Relaxed structures: R-3m MgAl2Se4(0001) on F-43m ZnSe(111)A

4 cells of MgAl2Se4(0001) on 4 of ZnSe(111)A, with [2-1-10] along [10-1]; the film is strained by +3.0% and +3.0% in the plane and −1.5% along its normal. The learned potential PET-MAD placed the film on the substrate, for up to three pairs of terminations. DFT then relaxed up to 6 Å on each side of the interface, with the rest of the substrate held and the rest of the film rigid, and the same atoms of each slab alone.

The interface (16 Al, 8 Mg, 60 Se and 28 Zn atoms), relaxed in r2SCAN+rVV10:
112
Lattice="7.9828 0 0 -3.9914 6.9133 0 0 0 60.48" pbc="T T F"
Zn 5.972 1.14 7.439
Se -1.987 5.759 8.105
Se -0.062 2.266 8.203
Se 4.044 2.282 8.232
Se 2.007 5.814 8.237
Zn 1.977 3.442 8.969
Zn -1.993 3.614 9.153
Zn -3.844 6.835 9.154
Zn -0.131 6.833 9.157
Se 1.993 3.455 11.448
Se -1.996 3.461 11.578
Se -3.987 6.91 11.58
Se -0.004 6.912 11.583
Zn 1.996 1.152 12.352
Zn 5.987 1.152 12.352
Zn 0 4.609 12.352
Zn 3.991 4.609 12.352
Se 1.996 1.152 14.797
Se 5.987 1.152 14.797
Se 0 4.609 14.797
Se 3.991 4.609 14.797
Zn 0 2.304 15.611
Zn 3.991 2.304 15.611
Zn -1.996 5.761 15.611
Zn 1.996 5.761 15.611
Se 0 2.304 18.055
Se 3.991 2.304 18.055
Se -1.996 5.761 18.055
Se 1.996 5.761 18.055
Zn 0 0 18.87
Zn 3.991 0 18.87
Zn -1.996 3.457 18.87
Zn 1.996 3.457 18.87
Se 0 0 21.314
Se 3.991 0 21.314
Se -1.996 3.457 21.314
Se 1.996 3.457 21.314
Zn 1.996 1.152 22.129
Zn 5.987 1.152 22.129
Zn 0 4.609 22.129
Zn 3.991 4.609 22.129
Se 5.99 1.148 24.564
Se 1.987 1.15 24.564
Se -0.006 4.61 24.586
Se 3.987 4.614 24.564
Zn 3.991 2.303 25.334
Zn -0.001 2.295 25.417
Zn -2.007 5.766 25.419
Zn 2.001 5.763 25.417
Se 3.991 2.301 27.817
Se -0.001 2.111 27.859
Se -2.183 5.866 27.861
Se 2.16 5.854 27.86
Zn -1.865 3.538 28.055
Zn 1.867 3.528 28.055
Zn -0.008 6.755 28.055
Se 3.984 0.003 31.04
Se 7.975 0.002 30.99
Se 1.989 3.458 31.04
Se 5.979 3.459 31.039
Al 1.957 1.137 32.023
Al 6.01 1.137 32.023
Al -0.008 4.612 32.024
Al 3.984 4.646 32.023
Se 1.984 1.159 34.316
Se 5.973 1.159 34.316
Se -0.013 4.615 34.315
Se 3.978 4.615 34.316
Mg 3.978 0.007 35.712
Mg 7.97 0.007 35.712
Mg 1.983 3.463 35.712
Mg 5.974 3.463 35.712
Se -0.013 2.311 37.109
Se 3.978 2.311 37.109
Se -2.009 5.768 37.109
Se 1.982 5.768 37.109
Al -0.014 2.311 39.4
Al 3.977 2.311 39.4
Al -2.01 5.768 39.4
Al 1.982 5.768 39.4
Se 3.977 0.006 40.402
Se 7.969 0.006 40.402
Se 1.981 3.463 40.402
Se 5.973 3.463 40.402
Se -0.014 2.311 43.686
Se 3.977 2.311 43.686
Se -2.01 5.767 43.686
Se 1.981 5.767 43.686
Al 3.977 0.006 44.688
Al 7.969 0.006 44.688
Al 1.982 3.463 44.688
Al 5.973 3.463 44.688
Se 3.978 0.007 46.98
Se 7.97 0.007 46.98
Se 1.983 3.464 46.98
Se 5.974 3.464 46.98
Mg -0.013 2.311 48.376
Mg 3.978 2.311 48.376
Mg -2.009 5.768 48.376
Mg 1.983 5.768 48.376
Se 1.983 1.159 49.775
Se 5.975 1.159 49.775
Se -0.012 4.616 49.775
Se 3.979 4.616 49.775
Al 1.992 1.154 52.065
Al 5.983 1.154 52.065
Al -0.004 4.611 52.065
Al 3.987 4.611 52.065
Se -0.004 2.307 53.074
Se 3.988 2.307 53.074
Se -1.999 5.764 53.074
Se 1.992 5.764 53.074

The strained slab of R-3m MgAl2Se4(0001) alone (16 Al, 8 Mg and 32 Se atoms), relaxed in r2SCAN+rVV10:
56
Lattice="7.9828 0 0 -3.9914 6.9133 0 0 0 35.84" pbc="T T F"
Se 1.991 3.455 6.891
Se 5.982 3.455 6.891
Se -0.005 6.912 6.891
Se 3.987 6.912 6.891
Al 1.99 1.152 7.9
Al 5.981 1.152 7.9
Al -0.006 4.608 7.9
Al 3.985 4.608 7.9
Se 1.99 1.162 10.19
Se 5.981 1.162 10.19
Se -0.006 4.618 10.19
Se 3.986 4.618 10.19
Mg 3.985 0.009 11.587
Mg 7.976 0.009 11.587
Mg 1.989 3.466 11.587
Mg 5.981 3.466 11.587
Se -0.007 2.314 12.984
Se 3.985 2.314 12.984
Se -2.002 5.771 12.984
Se 1.989 5.771 12.984
Al -0.008 2.314 15.274
Al 3.984 2.314 15.274
Al -2.003 5.77 15.274
Al 1.988 5.77 15.274
Se 3.984 0.009 16.277
Se 7.975 0.009 16.277
Se 1.988 3.466 16.277
Se 5.979 3.466 16.277
Se -0.008 2.314 19.561
Se 3.984 2.314 19.561
Se -2.003 5.77 19.561
Se 1.988 5.77 19.561
Al 3.984 0.009 20.564
Al 7.975 0.009 20.564
Al 1.988 3.466 20.564
Al 5.98 3.466 20.564
Se -0.006 0.01 22.855
Se 3.985 0.01 22.855
Se -2.002 3.466 22.855
Se 1.99 3.466 22.855
Mg -0.006 2.314 24.251
Mg 3.985 2.314 24.251
Mg -2.002 5.771 24.251
Mg 1.989 5.771 24.251
Se 1.99 1.162 25.649
Se 5.981 1.162 25.649
Se -0.006 4.619 25.649
Se 3.986 4.619 25.649
Al 1.998 1.157 27.939
Al 5.99 1.157 27.939
Al 0.003 4.614 27.939
Al 3.994 4.614 27.939
Se 0.003 2.31 28.949
Se 3.994 2.31 28.949
Se -1.993 5.766 28.949
Se 1.999 5.766 28.949

The interface (16 Al, 8 Mg, 60 Se and 28 Zn atoms), relaxed in r2SCAN+rVV10:
112
Lattice="7.9828 0 0 -3.9914 6.9133 0 0 0 60.48" pbc="T T F"
Se 3.997 2.266 6.758
Se -1.95 5.787 6.764
Se 1.966 5.786 6.759
Zn 4 0.006 7.737
Zn 2.423 3.704 7.786
Zn 5.571 3.703 7.787
Zn 3.998 6.431 7.785
Se 0.004 0.018 10.16
Se 3.994 0.002 10.187
Se 1.983 3.449 10.159
Se -1.98 3.45 10.163
Zn 2.017 1.144 10.983
Zn 5.972 1.144 10.982
Zn 0.002 4.631 10.983
Zn 3.991 4.611 10.992
Se 1.996 1.152 13.429
Se 5.987 1.152 13.429
Se 0 4.609 13.429
Se 3.991 4.609 13.429
Zn 0 2.304 14.244
Zn 3.991 2.304 14.244
Zn -1.996 5.761 14.244
Zn 1.996 5.761 14.244
Se 0 2.304 16.688
Se 3.991 2.304 16.688
Se -1.996 5.761 16.688
Se 1.996 5.761 16.688
Zn 0 0 17.503
Zn 3.991 0 17.503
Zn -1.996 3.457 17.503
Zn 1.996 3.457 17.503
Se 0 0 19.947
Se 3.991 0 19.947
Se -1.996 3.457 19.947
Se 1.996 3.457 19.947
Zn 1.996 1.152 20.762
Zn 5.987 1.152 20.762
Zn 0 4.609 20.762
Zn 3.991 4.609 20.762
Se 1.996 1.152 23.206
Se 5.987 1.152 23.206
Se 0 4.609 23.206
Se 3.991 4.609 23.206
Zn 0.001 2.297 23.933
Zn -2.001 5.764 23.928
Zn 2.003 5.764 23.936
Zn 3.993 2.301 24.286
Se -0.013 2.29 26.344
Se -2 5.746 26.336
Se 1.986 5.75 26.349
Zn 3.988 6.897 26.582
Se 3.978 2.294 26.96
Zn -1.789 3.567 27.491
Zn 1.762 3.569 27.495
Zn -0.011 6.644 27.494
Se -0.016 4.59 28.977
Se 3.899 6.81 31.646
Se 1.94 3.333 31.705
Se 5.87 3.338 31.699
Se -0.091 6.852 31.709
Al -0.087 2.202 32.673
Al 3.904 2.203 32.749
Al -2.084 5.659 32.673
Al 1.903 5.656 32.673
Se -0.086 2.191 34.968
Se 3.908 2.195 35.033
Se -2.085 5.651 34.968
Se 1.912 5.651 34.968
Mg 1.91 3.345 36.381
Mg 5.902 3.345 36.381
Mg -0.086 6.802 36.381
Mg 3.906 6.802 36.381
Se 1.91 1.042 37.778
Se 5.902 1.042 37.778
Se -0.086 4.498 37.778
Se 3.906 4.498 37.778
Al 1.909 1.042 40.069
Al 5.901 1.042 40.069
Al -0.086 4.499 40.069
Al 3.905 4.499 40.069
Se 1.909 3.346 41.072
Se 5.901 3.346 41.072
Se -0.086 6.803 41.072
Se 3.905 6.803 41.072
Se 1.909 1.042 44.355
Se 5.901 1.042 44.355
Se -0.087 4.499 44.355
Se 3.905 4.499 44.355
Al 1.909 3.346 45.358
Al 5.901 3.346 45.358
Al -0.086 6.803 45.358
Al 3.905 6.803 45.358
Se 1.911 3.345 47.649
Se 5.902 3.345 47.649
Se -0.085 6.802 47.649
Se 3.906 6.802 47.649
Mg 1.91 1.041 49.045
Mg 5.902 1.041 49.045
Mg -0.086 4.498 49.045
Mg 3.906 4.498 49.045
Se -0.085 2.193 50.444
Se 3.907 2.193 50.444
Se -2.08 5.65 50.444
Se 1.911 5.65 50.444
Al -0.085 2.183 52.734
Al 3.906 2.183 52.734
Al -2.081 5.64 52.734
Al 1.911 5.64 52.734
Se 1.911 1.031 53.743
Se 5.903 1.031 53.743
Se -0.084 4.487 53.743
Se 3.907 4.487 53.743
